Relaxed structures: F-43m ZnTe(110) on C2/m SrBi2O4(100)

3 cells of ZnTe(110) on 3 of SrBi2O4(100), with [1-1-2] along [011]; the film is strained by +0.8% and −0.8% in the plane and +0.0% along its normal. The learned potential PET-MAD placed the film on the substrate, for up to three pairs of terminations. DFT then relaxed up to 6 Å on each side of the interface, with the rest of the substrate held and the rest of the film rigid, and the same atoms of each slab alone.

The interface (24 Bi, 48 O, 12 Sr, 27 Te and 27 Zn atoms), relaxed in r2SCAN+rVV10:
138
Lattice="4.3374 6.0357 0 -8.6748 6.0357 0 0 0 50.4" pbc="T T F"
Bi -2.168 3.102 6.929
Bi 2.169 3.102 6.929
Bi -2.168 9.137 6.929
O -4.334 3.734 7.226
O 0.003 3.734 7.226
O -4.334 9.77 7.226
O -6.504 5.21 7.273
O -2.167 5.21 7.273
O 2.171 5.21 7.273
Bi -4.338 5.894 7.354
Bi -0.001 5.894 7.354
Bi -4.338 11.93 7.354
O -2.166 2.382 8.823
O -6.504 8.418 8.823
O -2.166 8.418 8.823
O -4.337 5.843 9.367
O 0.001 5.843 9.367
O -4.337 11.879 9.367
Sr -4.336 3.428 9.987
Sr 0.001 3.428 9.987
Sr -4.336 9.464 9.987
Sr -6.505 6.593 10.509
Sr -2.167 6.593 10.509
Sr 2.17 6.593 10.509
O -2.169 4.189 11.137
O 2.169 4.189 11.137
O -2.169 10.224 11.137
O 0 1.597 11.677
O -4.337 7.633 11.677
O 0 7.633 11.677
Bi -2.169 4.112 13.152
Bi 2.169 4.112 13.152
Bi -2.169 10.148 13.152
O -4.337 4.797 13.298
O 0 4.797 13.298
O -6.506 6.28 13.304
O -2.169 6.28 13.304
O 2.169 6.28 13.304
O -4.337 10.832 13.298
Bi 0 0.891 13.591
Bi -4.337 6.927 13.591
Bi 0 6.927 13.591
Bi -4.337 3.786 16.48
Bi 0 3.786 16.48
Bi -4.337 9.822 16.48
O -2.169 4.433 16.766
O 2.169 4.433 16.766
O -4.337 5.916 16.772
O 0 5.916 16.772
O -2.169 10.468 16.766
O -4.337 11.951 16.772
Bi -6.506 6.6 16.919
Bi -2.169 6.6 16.919
Bi 2.169 6.6 16.919
O -4.337 3.08 18.394
O 0 3.08 18.394
O -4.337 9.115 18.394
O -6.522 6.529 18.929
O -2.154 6.506 18.928
O 2.167 6.542 18.927
Sr 2.149 4.091 19.499
Sr -2.128 4.111 19.574
Sr -2.196 10.179 19.579
Sr -0.034 1.231 20.11
Sr -4.329 7.266 20.051
Sr 0.021 7.301 20.097
O -4.304 4.837 20.647
O 0.107 4.887 20.737
O -4.521 10.897 20.777
O -6.541 8.337 21.203
O -2.173 8.348 21.211
O -2.126 2.282 21.347
O -6.542 5.471 22.488
Bi -4.34 4.794 22.649
Bi -0.063 4.85 22.749
O -2.153 5.504 22.666
O 0.084 6.996 22.744
O -0.086 0.905 22.821
O -4.335 6.944 22.784
Bi -4.294 10.845 22.781
Bi -6.512 7.554 23.059
Bi -2.178 7.609 23.106
Bi -2.159 1.661 23.312
O 2.155 5.524 23.867
Zn 1.689 5.265 25.76
Te -6.437 4.75 26.001
Te 0.766 2.788 26.085
Te -0.576 6.702 26.107
Zn -6.034 7.197 26.718
Zn -0.219 9.162 26.681
Te 3.027 5.805 28.088
Zn -3.476 10.396 28.232
Zn -0.535 2.278 28.276
Te -2.703 3.795 28.325
Zn -1.925 6.3 28.281
Te -4.107 7.824 28.299
Zn 1.672 5.317 30.328
Te 0.901 2.791 30.416
Zn -4.19 3.301 30.443
Te -6.356 4.802 30.395
Te -0.524 6.8 30.438
Zn -5.608 7.325 30.425
Zn -0.547 2.295 32.555
Te -2.719 3.792 32.555
Te 3.064 5.804 32.555
Zn -1.993 6.319 32.555
Te -4.165 7.816 32.555
Zn -3.439 10.343 32.555
Te 0.896 2.786 34.706
Zn -4.162 3.301 34.706
Te -6.333 4.798 34.706
Zn 1.621 5.313 34.706
Te -0.55 6.81 34.706
Zn -5.608 7.325 34.706
Zn -0.547 2.295 36.857
Te -2.719 3.792 36.856
Te 3.064 5.804 36.856
Zn -1.993 6.319 36.857
Te -4.165 7.816 36.856
Zn -3.439 10.343 36.857
Te 0.881 2.782 39.019
Zn -4.172 3.299 38.978
Te -6.348 4.794 39.019
Zn 1.612 5.311 38.978
Te -0.565 6.806 39.019
Zn -5.617 7.323 38.978
Te -2.711 3.801 41.121
Te 3.072 5.812 41.121
Te -4.157 7.824 41.121
Zn -0.529 2.307 41.23
Zn -1.975 6.331 41.23
Zn -3.421 10.355 41.23
Zn 1.182 5.164 42.75
Zn -6.047 7.176 42.75
Zn -0.264 9.188 42.75
Te 0.748 2.738 43.485
Te -6.481 4.749 43.485
Te -0.698 6.761 43.485

The strained slab of F-43m ZnTe(110) alone (27 Te and 27 Zn atoms), relaxed in r2SCAN+rVV10:
54
Lattice="4.3374 6.0357 0 -8.6748 6.0357 0 0 0 30.72" pbc="T T F"
Te 0.741 2.736 6.581
Te -6.489 4.747 6.582
Te -0.707 6.759 6.582
Zn 1.171 5.162 7.316
Zn -6.057 7.173 7.316
Zn -0.274 9.184 7.316
Zn -0.537 2.305 8.836
Zn -1.984 6.329 8.837
Zn -3.429 10.352 8.836
Te -2.719 3.799 8.946
Te 3.066 5.811 8.945
Te -4.165 7.822 8.945
Te 0.873 2.781 11.045
Te -6.356 4.793 11.045
Te -0.572 6.805 11.045
Zn -4.18 3.298 11.088
Zn 1.604 5.31 11.088
Zn -5.626 7.322 11.088
Zn -0.551 2.295 13.209
Te -2.723 3.791 13.209
Te 3.06 5.803 13.209
Zn -1.997 6.319 13.209
Te -4.169 7.815 13.209
Zn -3.443 10.342 13.209
Te 0.891 2.785 15.36
Zn -4.166 3.301 15.36
Te -6.338 4.797 15.36
Zn 1.617 5.313 15.36
Te -0.554 6.809 15.36
Zn -5.612 7.324 15.36
Zn -0.551 2.295 17.511
Te -2.723 3.791 17.51
Te 3.06 5.803 17.51
Zn -1.997 6.319 17.511
Te -4.169 7.815 17.51
Zn -3.443 10.342 17.511
Zn -4.176 3.299 19.632
Zn 1.607 5.311 19.632
Zn -5.622 7.322 19.632
Te 0.877 2.782 19.673
Te -6.352 4.793 19.673
Te -0.569 6.805 19.673
Te -2.715 3.8 21.775
Te 3.068 5.812 21.775
Te -4.161 7.824 21.775
Zn -0.533 2.307 21.884
Zn -1.979 6.33 21.884
Zn -3.425 10.354 21.884
Zn 1.178 5.164 23.404
Zn -6.051 7.176 23.404
Zn -0.268 9.188 23.404
Te 0.744 2.737 24.139
Te -6.485 4.749 24.139
Te -0.702 6.761 24.139
